Relaxed structures from a DFT study of these cases:
- P on Si's site with added H near the interface of SiO2 on Si(001)
- P on Si's site near the interface of SiO2 on Si(001)

They can include metastable forms and reference structures, such as a clean host or a free molecule. Learned potentials proposed many of the starting structures, and made any amorphous part.

A periodic cell (H7O86PSi165, charge +1, net moment 1 μB), relaxed in r2SCAN:
259
Lattice="12.1738 0 0 0 12.1738 0 -0.3008 0.1299 29.8115" pbc="T T T"
O 0.979 8.332 -0.001
O 5.985 6.075 0.104
Si 9.374 11.252 0.107
O 3.824 1.391 0.212
Si 2.473 8.953 0.403
Si 2.274 0.927 0.535
O 10.433 10.091 0.472
Si 4.496 5.556 0.636
Si 11.739 7.68 0.623
Si 7.129 10.57 0.625
Si 5.301 1.928 0.696
Si 11.923 3.913 0.722
Si 7.473 6.623 0.667
Si 9.575 3.288 0.884
O 9.895 0.304 1.013
Si 2.337 10.987 1.679
Si 3.533 7.345 1.822
Si 6.129 0.085 1.919
Si 1.131 2.44 1.941
Si 7.218 8.595 1.929
Si 10.922 9.435 1.916
Si 8.432 4.973 2.026
Si 12.12 5.872 1.973
Si 4.835 3.742 2.069
Si 9.677 1.401 2.211
Si 4.189 11.567 3.141
Si 5.341 8.017 3.236
Si 0.528 10.424 3.158
Si 2.932 3.147 3.309
Si 1.779 6.646 3.253
Si 9.056 9.104 3.324
Si 7.819 0.698 3.427
Si 11.599 1.789 3.439
Si 6.662 4.295 3.4
Si 10.266 5.562 3.375
Si 1.14 8.556 4.535
Si 3.559 1.228 4.555
Si 6.011 6.187 4.635
Si 4.77 9.812 4.624
Si 10.899 3.686 4.679
Si 2.38 4.925 4.716
Si 9.672 7.352 4.747
Si 8.461 10.974 4.663
Si -0.034 12.117 4.716
Si 7.225 2.496 4.777
Si 1.792 0.618 6.012
Si 5.348 1.853 6.002
Si 0.537 4.314 6.039
Si 4.218 5.537 6.03
Si 7.823 6.744 6.047
Si 11.538 7.98 6.011
Si 2.945 9.166 5.963
Si 6.616 10.38 6.003
Si 10.278 11.571 6.046
Si 9.091 3.079 6.062
Si 6.012 0.046 7.354
Si 9.69 1.247 7.398
Si 1.156 2.465 7.363
Si 4.791 3.686 7.375
Si 8.462 4.909 7.392
Si -0.057 6.144 7.381
Si 3.585 7.365 7.365
Si 7.234 8.568 7.398
Si 10.894 9.764 7.411
Si 2.372 10.975 7.373
Si 7.839 0.652 8.725
Si 2.967 3.087 8.736
Si 6.637 4.269 8.725
Si 10.293 5.53 8.743
Si 1.769 6.737 8.733
Si 5.411 7.952 8.744
Si 4.196 11.611 8.712
Si 11.514 1.876 8.751
Si 9.066 9.151 8.774
Si 0.542 10.404 8.752
Si -0.065 0.061 10.114
Si 3.57 1.256 10.089
Si 7.243 2.468 10.108
Si 10.91 3.715 10.121
Si 2.383 4.916 10.103
Si 6.042 6.097 10.081
Si 9.667 7.304 10.14
Si 1.144 8.555 10.082
Si 4.834 9.812 10.061
Si 8.453 11.011 10.091
Si 5.396 1.856 11.444
Si 4.233 5.473 11.449
Si 2.989 9.214 11.364
Si 1.752 0.66 11.481
Si 9.066 3.109 11.469
Si 0.597 4.285 11.496
Si 7.834 6.686 11.502
Si 11.508 7.949 11.474
Si 6.63 10.418 11.453
Si 10.268 11.64 11.453
Si 3.831 7.454 12.611
Si 6.002 0.062 12.827
Si 9.672 1.3 12.826
Si 4.8 3.648 12.849
Si -0.124 6.078 12.838
Si 7.246 8.576 12.771
Si 10.839 9.784 12.771
Si 2.352 10.964 12.776
Si 1.167 2.469 12.9
Si 8.408 4.857 12.917
H 2.586 7.082 13.612
Si 9.014 9.217 14.135
Si 0.511 10.302 14.083
Si 4.146 11.579 14.137
Si 7.822 0.756 14.17
Si 11.48 1.882 14.226
Si 10.288 5.485 14.227
Si 5.456 8.019 14.165
Si 3.022 3.028 14.272
Si 6.555 4.221 14.291
P 1.326 6.559 14.556
Si -0.114 12.123 15.434
Si 5.952 6.168 15.483
Si 9.683 7.401 15.457
Si 4.771 9.794 15.546
Si 8.353 11.076 15.451
Si 3.573 1.118 15.647
Si 0.965 8.544 15.634
Si 10.882 3.681 15.663
Si 2.422 4.85 15.67
Si 7.124 2.389 15.763
Si 7.906 6.587 16.675
Si 1.759 0.091 16.814
Si 2.838 9.315 16.817
Si 6.426 10.931 16.802
Si 10.253 11.443 16.75
Si 8.849 3.543 16.918
Si 5.517 1.053 17.025
Si 0.604 4.281 16.996
Si 4.26 5.618 17.002
Si 11.164 8.46 16.961
O 8.263 5.061 17.145
O 10.665 9.96 17.323
O 2.281 10.779 17.269
H 4.695 4.335 17.637
O 0.361 5.752 17.65
H 10.031 0.19 17.896
O 7.825 7.624 17.928
O 1.276 0.721 18.233
O 0.978 3.299 18.236
O 3.055 8.422 18.181
O 6.87 10.158 18.191
O 9.196 3.091 18.45
O 11.298 7.826 18.451
Si 4.127 7.301 18.69
Si 7.014 8.677 18.842
Si 11.673 6.325 18.895
O 10.333 5.451 19.021
O 5.52 8.073 18.979
Si 1.566 2.054 19.088
Si 4.589 1.347 19.231
O 3.177 2.193 19.252
Si 9.644 4.122 19.632
O 4.304 12.016 19.806
O 5.608 2.137 20.209
O 0.404 6.311 20.208
O 3.696 6.701 20.151
O 7.823 8.809 20.225
O 0.778 1.932 20.491
O 10.762 3.389 20.497
O 8.374 4.606 20.47
H 2.118 10.995 20.592
O 6.046 5.708 20.811
O 7.991 1.485 21.089
H 2.397 7.957 21.126
O 8.68 11.151 21.12
Si 3.445 11.382 21.062
O 10.573 0.856 21.158
Si 11.523 2.174 21.215
Si 4.684 6.343 21.417
Si 6.537 2.028 21.534
Si 7.243 4.916 21.557
Si 8.109 9.701 21.55
Si 9.085 0.437 21.663
Si 0.527 6.929 21.698
O 4.199 10.092 21.679
O 1.704 8.028 21.789
O 11.305 7.638 22.07
O 3.332 0.35 22.206
O 6.696 3.513 22.156
O 5.043 7.696 22.207
O 3.977 5.234 22.346
O 6.709 9.812 22.334
O 9.199 9.051 22.525
O 5.849 1.055 22.639
Si 5.219 9.255 22.602
O 11.759 2.649 22.74
O 0.769 5.659 22.666
O 7.757 5.845 22.778
Si 4.324 1.125 23.216
O 3.89 2.675 23.176
O 9.959 4.585 23.201
Si 10.384 8.242 23.239
O 8.999 0.516 23.276
Si 3.858 4.218 23.605
Si 10.975 3.513 23.865
Si 8.942 5.657 23.868
O 9.717 7.048 24.117
Si 1.06 5.29 24.205
O 11.29 9.148 24.233
O 4.961 9.427 24.197
O 2.436 4.475 24.314
O 11.279 0.246 24.467
Si 9.823 0.932 24.596
O 4.236 0.437 24.684
O 10.055 2.524 24.745
O 5.03 4.502 24.692
O -0.117 4.316 24.76
O 1.129 6.655 25.049
O 1.683 11.998 24.962
O 4.807 7.046 25.128
O 8.378 5.108 25.267
Si 5.428 8.502 25.451
O 7.055 8.494 25.595
Si 0.207 12.166 25.609
Si 11.174 9.384 25.843
Si 3.074 12.273 25.761
O 9.041 0.445 25.898
Si 4.939 5.617 25.865
O 9.579 9.434 26.091
O -0.254 10.759 26.306
Si 1.108 7.375 26.493
O 2.254 8.518 26.509
O 0.305 1.328 26.566
O 11.855 8.141 26.648
Si 8.065 9.263 26.613
O 2.904 1.397 26.726
Si 7.743 5.068 26.745
O 3.299 11.003 26.73
O 3.663 5.267 26.772
O 6.273 5.738 26.758
O 7.441 10.746 26.823
O 4.814 8.97 26.879
O 7.458 3.544 27.18
Si 8.263 12.09 27.187
Si 3.32 9.477 27.254
Si 1.553 1.933 27.453
O 1.747 3.553 27.618
O 1.372 6.211 27.61
O 7.257 1.026 27.772
Si 2.469 5.011 27.819
O 8.731 5.866 27.759
O 8.169 8.465 28.014
Si 7.285 2.513 28.402
O 9.323 11.728 28.355
Si 8.744 7.149 28.782
O 3.028 9.385 28.847
O 1.274 1.212 28.882
H -0.15 4.281 29.126
O 5.896 2.625 29.245
H 6.037 10.482 29.197
O 8.566 2.793 29.344
O 3.161 5.155 29.282
O 10.274 7.422 29.317

A periodic cell (H7O86PSi165, charge +1, net moment 1 μB), relaxed in r2SCAN:
259
Lattice="12.1738 0 0 0 12.1738 0 -0.3008 0.1299 29.8115" pbc="T T T"
O 0.971 8.323 0.007
O 5.972 6.068 0.104
Si 9.359 11.249 0.106
O 3.81 1.386 0.22
Si 2.466 8.95 0.404
Si 2.257 0.923 0.536
O 10.408 10.079 0.476
Si 4.484 5.55 0.637
Si 11.732 7.674 0.633
Si 7.112 10.566 0.621
Si 5.291 1.918 0.695
Si 11.902 3.907 0.73
Si 7.463 6.615 0.663
Si 9.555 3.277 0.89
O 9.879 0.291 1.027
Si 2.317 10.981 1.683
Si 3.517 7.337 1.826
Si 6.109 0.074 1.924
Si 1.107 2.431 1.95
Si 7.2 8.588 1.927
Si 10.901 9.429 1.921
Si 8.408 4.96 2.032
Si 12.096 5.864 1.988
Si 4.818 3.733 2.07
Si 9.654 1.39 2.221
Si 4.166 11.558 3.146
Si 5.323 8.006 3.239
Si 0.506 10.416 3.162
Si 2.912 3.138 3.312
Si 1.759 6.638 3.259
Si 9.032 9.09 3.331
Si 7.795 0.685 3.437
Si 6.637 4.281 3.412
Si 10.238 5.55 3.387
Si 11.572 1.782 3.453
Si 1.112 8.546 4.542
Si 3.533 1.217 4.563
Si 5.981 6.175 4.644
Si 4.741 9.799 4.628
Si 10.86 3.676 4.701
Si 2.352 4.912 4.724
Si 8.429 10.957 4.675
Si 12.112 12.106 4.724
Si 7.19 2.477 4.793
Si 9.636 7.338 4.761
Si 1.765 0.607 6.018
Si 5.315 1.829 6.025
Si 0.505 4.304 6.05
Si 4.187 5.525 6.039
Si 11.506 7.966 6.018
Si 2.916 9.152 5.97
Si 6.579 10.361 6.016
Si 9.045 3.069 6.089
Si 7.785 6.731 6.066
Si 10.247 11.556 6.051
Si 9.651 1.227 7.41
Si 1.123 2.451 7.372
Si 4.756 3.673 7.385
Si 8.403 4.9 7.428
Si 12.079 6.132 7.394
Si 3.547 7.349 7.379
Si 7.18 8.55 7.419
Si 10.856 9.749 7.417
Si 2.34 10.96 7.378
Si 5.965 12.186 7.384
Si 7.8 0.629 8.738
Si 2.937 3.071 8.741
Si 1.731 6.722 8.748
Si 0.508 10.391 8.748
Si 11.476 1.862 8.756
Si 6.567 4.268 8.774
Si 10.248 5.52 8.757
Si 5.359 7.928 8.779
Si 9.018 9.141 8.776
Si 4.149 11.561 8.752
Si -0.101 0.043 10.113
Si 3.546 1.239 10.091
Si 7.212 2.451 10.117
Si 10.877 3.702 10.128
Si 2.35 4.894 10.111
Si 9.597 7.298 10.141
Si 1.098 8.548 10.085
Si 4.755 9.752 10.13
Si 8.402 10.986 10.109
Si 5.943 6.086 10.161
Si 11.443 7.953 11.444
Si 1.725 0.649 11.466
Si 5.377 1.827 11.45
Si 9.035 3.101 11.473
Si 0.563 4.279 11.496
Si 7.776 6.671 11.525
Si 2.906 9.132 11.458
Si 6.577 10.376 11.477
Si 10.228 11.628 11.453
Si 4.118 5.46 11.559
Si 9.649 1.294 12.823
Si -0.096 6.129 12.798
Si 7.122 8.523 12.814
Si 10.779 9.771 12.771
Si 2.306 10.966 12.775
Si 5.973 12.207 12.838
Si 1.156 2.452 12.89
Si 4.778 3.592 12.876
Si 8.408 4.855 12.928
Si 3.469 7.336 12.882
Si 8.941 9.184 14.128
Si 0.454 10.355 14.075
Si 4.124 11.524 14.144
Si 7.81 0.734 14.165
Si 11.466 1.898 14.21
Si 10.319 5.516 14.202
P 1.617 6.776 14.215
Si 5.314 7.942 14.235
Si 3.017 2.891 14.288
Si 6.547 4.212 14.313
H 3.783 5.441 14.442
Si 2.684 4.982 15.441
Si 9.688 7.402 15.448
Si 8.355 11.057 15.443
Si -0.129 12.166 15.44
Si 1.023 8.576 15.527
Si 10.943 3.723 15.625
Si 5.962 6.135 15.564
Si 4.765 9.779 15.589
Si 3.581 1.043 15.672
Si 7.157 2.379 15.755
Si 7.934 6.587 16.695
Si 10.26 11.424 16.741
Si 1.745 0.072 16.834
Si 2.823 9.32 16.833
Si 6.448 10.922 16.804
Si 8.906 3.548 16.905
Si 0.759 4.353 16.855
Si 11.232 8.442 16.877
Si 5.552 1.037 17.02
O 8.302 5.054 17.143
Si 4.32 5.578 17.138
O 10.74 9.941 17.252
O 2.212 10.752 17.319
O 0.524 5.79 17.577
H 10.009 0.117 17.921
H 4.712 4.327 17.852
O 7.838 7.606 17.964
O 1.191 3.339 18.052
O 1.271 0.749 18.235
O 3.04 8.399 18.178
O 6.925 10.163 18.189
O 9.246 3.09 18.438
O 11.391 7.815 18.37
Si 4.142 7.325 18.724
Si 11.785 6.322 18.814
O 10.461 5.413 18.892
Si 7.036 8.686 18.856
Si 1.627 2.108 19.021
O 5.522 8.135 18.991
Si 4.638 1.328 19.224
O 3.23 2.174 19.246
Si 9.694 4.167 19.582
O 4.354 11.998 19.805
O 5.654 2.124 20.198
O 0.449 6.311 20.171
O 3.72 6.77 20.208
O 7.838 8.825 20.242
O 0.795 2.082 20.404
O 8.43 4.735 20.383
O 10.747 3.449 20.531
H 2.155 11.022 20.612
O 6.081 5.747 20.792
O 10.635 0.891 21.12
O 8.041 1.471 21.054
H 2.431 7.966 21.147
O 8.771 11.148 21.126
Si 3.491 11.392 21.071
Si 11.557 2.233 21.184
Si 4.739 6.383 21.438
Si 6.601 2.037 21.51
Si 7.304 4.961 21.501
Si 9.156 0.451 21.639
Si 8.147 9.719 21.56
Si 0.547 6.938 21.662
O 4.226 10.097 21.701
O 1.691 8.071 21.754
O 11.312 7.618 22.044
O 6.793 3.537 22.081
O 3.401 0.374 22.202
O 5.129 7.722 22.239
O 6.748 9.877 22.342
O 4.04 5.264 22.359
O 9.21 9.033 22.54
O 5.914 1.1 22.649
O 0.818 5.675 22.634
Si 5.271 9.287 22.621
O 11.808 2.665 22.721
O 7.805 5.862 22.75
Si 4.385 1.152 23.218
O 3.942 2.7 23.172
O 9.976 4.567 23.203
Si 10.409 8.223 23.229
O 9.06 0.554 23.252
Si 3.904 4.239 23.607
Si 11.021 3.518 23.855
Si 8.966 5.65 23.861
O 9.759 7.03 24.12
Si 1.1 5.311 24.177
O 11.318 9.135 24.218
O 5.005 9.451 24.217
O 2.475 4.495 24.3
O 11.321 0.231 24.448
Si 9.875 0.935 24.587
O 4.279 0.462 24.686
O -0.076 4.34 24.735
O 5.067 4.514 24.704
O 10.129 2.521 24.757
O 1.169 6.675 25.023
O 1.727 11.996 24.953
O 4.813 7.059 25.138
O 8.375 5.109 25.256
Si 5.451 8.509 25.466
O 7.078 8.486 25.605
Si 0.247 12.154 25.593
Si 11.201 9.375 25.827
Si 3.113 12.28 25.758
O 9.081 0.44 25.882
Si 4.957 5.631 25.875
O 9.607 9.428 26.085
O -0.218 10.748 26.288
Si 1.135 7.378 26.476
O 2.278 8.524 26.507
O 0.332 1.315 26.551
O 11.879 8.134 26.636
Si 8.093 9.263 26.611
O 2.928 1.395 26.732
Si 7.752 5.077 26.74
O 3.335 11.007 26.726
O 3.685 5.26 26.778
O 6.29 5.762 26.767
O 7.471 10.748 26.806
O 4.837 8.972 26.897
O 7.453 3.557 27.183
Si 8.288 12.096 27.169
Si 3.339 9.483 27.259
Si 1.569 1.927 27.448
O 1.755 3.548 27.609
O 1.387 6.208 27.588
O 7.271 1.034 27.735
Si 2.478 5.006 27.811
O 8.746 5.871 27.75
O 8.189 8.475 28.019
Si 7.28 2.51 28.392
O 9.326 11.739 28.359
Si 8.745 7.148 28.781
O 3.024 9.391 28.849
O 1.272 1.213 28.877
H -0.165 4.276 29.135
O 5.889 2.599 29.237
H 6.019 10.48 29.193
O 8.555 2.783 29.345
O 3.152 5.15 29.282
O 10.272 7.412 29.325

A periodic cell (H7O86PSi165, charge +1, net moment 1 μB), relaxed in r2SCAN:
259
Lattice="12.1738 0 0 0 12.1738 0 -0.3008 0.1299 29.8115" pbc="T T T"
O 0.962 8.332 -0.002
O 5.96 6.073 0.095
Si 9.346 11.256 0.098
O 3.793 1.392 0.207
Si 2.454 8.96 0.4
Si 2.241 0.931 0.523
O 10.393 10.082 0.458
Si 4.473 5.556 0.635
Si 11.725 7.681 0.625
Si 7.098 10.571 0.608
Si 5.273 1.925 0.686
Si 11.889 3.912 0.716
Si 7.449 6.62 0.658
Si 9.543 3.281 0.878
O 9.87 0.291 1.025
Si 2.301 10.99 1.669
Si 3.503 7.344 1.816
Si 6.093 0.08 1.909
Si 1.092 2.436 1.937
Si 7.184 8.594 1.914
Si 10.887 9.435 1.905
Si 8.393 4.962 2.019
Si 12.086 5.867 1.974
Si 4.804 3.737 2.062
Si 9.641 1.396 2.212
Si 0.49 10.423 3.147
Si 4.151 11.564 3.131
Si 1.746 6.641 3.247
Si 5.308 8.013 3.227
Si 2.896 3.143 3.301
Si 9.018 9.095 3.313
Si 7.779 0.69 3.421
Si 11.559 1.788 3.441
Si 6.624 4.284 3.4
Si 10.225 5.553 3.37
Si 3.518 1.221 4.547
Si 1.095 8.55 4.522
Si 5.966 6.179 4.626
Si 4.724 9.806 4.611
Si 10.845 3.679 4.684
Si 2.337 4.917 4.71
Si 9.62 7.341 4.74
Si 8.414 10.961 4.653
Si 12.097 12.11 4.708
Si 7.175 2.479 4.778
Si 1.75 0.609 6
Si 5.3 1.83 6.009
Si 0.49 4.306 6.032
Si 4.174 5.527 6.022
Si 7.77 6.735 6.043
Si 11.489 7.969 5.996
Si 2.899 9.155 5.95
Si 6.564 10.368 5.994
Si 10.23 11.557 6.031
Si 9.031 3.069 6.069
Si 9.633 1.223 7.388
Si 1.106 2.452 7.351
Si 4.742 3.674 7.366
Si 8.387 4.901 7.399
Si 12.061 6.135 7.371
Si 3.532 7.352 7.356
Si 7.165 8.557 7.391
Si 10.837 9.748 7.394
Si 2.324 10.962 7.358
Si 5.952 12.187 7.367
Si 7.787 0.626 8.724
Si 11.459 1.857 8.73
Si 2.921 3.069 8.718
Si 6.559 4.266 8.748
Si 10.228 5.523 8.728
Si 1.716 6.723 8.722
Si 0.489 10.389 8.722
Si 4.134 11.56 8.732
Si 5.348 7.933 8.751
Si 8.998 9.145 8.752
Si 3.526 1.235 10.068
Si 7.2 2.451 10.096
Si 10.848 3.698 10.09
Si 2.329 4.893 10.083
Si 5.939 6.091 10.122
Si 9.573 7.3 10.111
Si 1.078 8.547 10.058
Si 4.744 9.752 10.109
Si 8.384 10.981 10.099
Si 12.051 12.211 10.086
Si 1.702 0.635 11.436
Si 5.362 1.825 11.419
Si 0.532 4.272 11.449
Si 11.417 7.954 11.409
Si 2.886 9.138 11.425
Si 10.214 11.625 11.437
Si 9.022 3.101 11.457
Si 4.117 5.465 11.506
Si 7.761 6.67 11.502
Si 6.557 10.373 11.47
Si 12.039 6.116 12.744
Si 9.645 1.296 12.806
Si 1.127 2.448 12.837
Si 4.784 3.61 12.825
Si 3.473 7.335 12.825
Si 7.101 8.51 12.804
Si 10.771 9.765 12.751
Si 2.296 10.961 12.76
Si 5.96 12.216 12.821
Si 8.395 4.86 12.91
Si 7.799 0.749 14.146
P 1.633 6.697 14.13
Si 8.927 9.189 14.104
Si 0.457 10.311 14.062
Si 4.106 11.554 14.131
Si 11.466 1.889 14.196
Si 2.998 2.957 14.202
Si 10.303 5.515 14.196
Si 5.279 7.935 14.223
Si 6.532 4.202 14.288
Si 2.352 4.881 15.357
Si 9.654 7.41 15.437
Si 8.349 11.068 15.413
Si -0.123 12.143 15.418
Si 5.876 6.096 15.535
Si 1.04 8.506 15.506
Si 3.549 1.088 15.647
Si 10.895 3.704 15.622
Si 4.762 9.794 15.564
Si 7.127 2.381 15.749
Si 7.873 6.599 16.655
Si 10.26 11.417 16.709
Si 2.841 9.282 16.801
Si 6.447 10.943 16.779
Si 1.743 12.223 16.824
Si 8.864 3.558 16.888
Si 0.667 4.335 16.874
Si 11.227 8.422 16.858
Si 5.516 1.049 17.004
O 8.298 5.082 17.094
O 10.758 9.934 17.202
O 2.219 10.717 17.278
H 3.698 4.541 17.541
Si 4.826 5.514 17.556
O 0.441 5.756 17.622
H 10.012 0.1 17.898
O 7.686 7.593 17.937
O 1.121 3.279 18.023
O 3.088 8.326 18.116
O 1.284 0.698 18.244
O 6.971 10.205 18.16
H 5.917 4.83 18.303
O 9.199 3.125 18.43
O 11.372 7.831 18.367
Si 11.721 6.334 18.844
Si 4.234 7.397 18.817
O 10.364 5.478 18.938
Si 7.045 8.748 18.871
Si 1.597 2.082 19.008
Si 4.611 1.341 19.219
O 3.201 2.184 19.231
O 5.51 8.335 19.167
Si 9.639 4.188 19.589
O 4.335 12.015 19.811
O 5.627 2.146 20.189
O 0.396 6.32 20.193
O 7.938 8.86 20.204
O 3.705 6.857 20.275
O 0.767 2.075 20.393
O 8.367 4.713 20.404
O 10.728 3.474 20.504
H 2.143 11.019 20.613
O 6.045 5.792 20.845
O 10.606 0.926 21.122
O 8.013 1.512 21.065
O 8.756 11.189 21.118
Si 3.47 11.411 21.08
Si 11.534 2.261 21.173
H 2.409 7.965 21.174
Si 6.562 2.06 21.511
Si 7.259 4.975 21.532
Si 4.708 6.425 21.502
Si 8.165 9.747 21.545
Si 9.129 0.489 21.642
Si 0.517 6.954 21.678
O 4.211 10.133 21.739
O 1.649 8.098 21.752
O 6.728 3.555 22.105
O 11.281 7.627 22.067
O 3.359 0.407 22.195
O 5.104 7.748 22.316
O 6.743 9.878 22.288
O 3.995 5.292 22.39
O 5.877 1.106 22.636
O 0.811 5.694 22.649
O 9.211 9.087 22.559
Si 5.27 9.322 22.639
O 11.791 2.704 22.705
O 7.781 5.875 22.77
Si 4.352 1.169 23.216
O 3.922 2.719 23.188
O 9.966 4.604 23.202
O 9.034 0.575 23.254
Si 10.392 8.251 23.25
Si 3.877 4.256 23.631
Si 11.003 3.544 23.849
Si 8.95 5.675 23.873
O 9.723 7.064 24.137
Si 1.081 5.328 24.193
O 11.315 9.15 24.235
O 5.039 9.506 24.238
O 2.45 4.502 24.331
O 11.303 0.253 24.444
Si 9.857 0.957 24.584
O 4.258 0.47 24.679
O 10.109 2.544 24.742
O -0.1 4.359 24.743
O 5.048 4.542 24.717
O 1.709 12.013 24.949
O 1.148 6.693 25.036
O 4.806 7.095 25.145
O 8.367 5.117 25.263
Si 5.457 8.539 25.477
O 7.083 8.492 25.617
Si 0.23 12.18 25.589
Si 3.095 0.119 25.755
Si 11.198 9.4 25.843
O 9.067 0.464 25.882
Si 4.944 5.665 25.882
O 9.604 9.449 26.099
O -0.23 10.778 26.295
O 0.318 1.345 26.539
Si 1.127 7.398 26.488
O 2.281 8.533 26.509
Si 8.091 9.279 26.622
O 2.914 1.411 26.726
Si 7.738 5.093 26.744
O 11.879 8.164 26.656
O 3.318 11.021 26.724
O 3.672 5.3 26.785
O 6.28 5.788 26.77
O 7.461 10.762 26.803
O 4.838 8.999 26.907
O 7.431 3.574 27.183
Si 8.272 12.114 27.165
Si 3.335 9.499 27.261
Si 1.556 1.948 27.439
O 1.746 3.568 27.599
O 1.372 6.226 27.6
O 7.248 1.047 27.725
Si 2.465 5.025 27.813
O 8.736 5.884 27.751
O 8.184 8.493 28.03
Si 7.261 2.52 28.386
O 9.311 11.76 28.354
Si 8.736 7.159 28.784
O 3.017 9.407 28.849
O 1.255 1.229 28.866
H -0.178 4.279 29.121
O 5.871 2.611 29.231
H 6.009 10.486 29.178
O 8.54 2.783 29.335
O 3.137 5.152 29.284
O 10.265 7.417 29.319
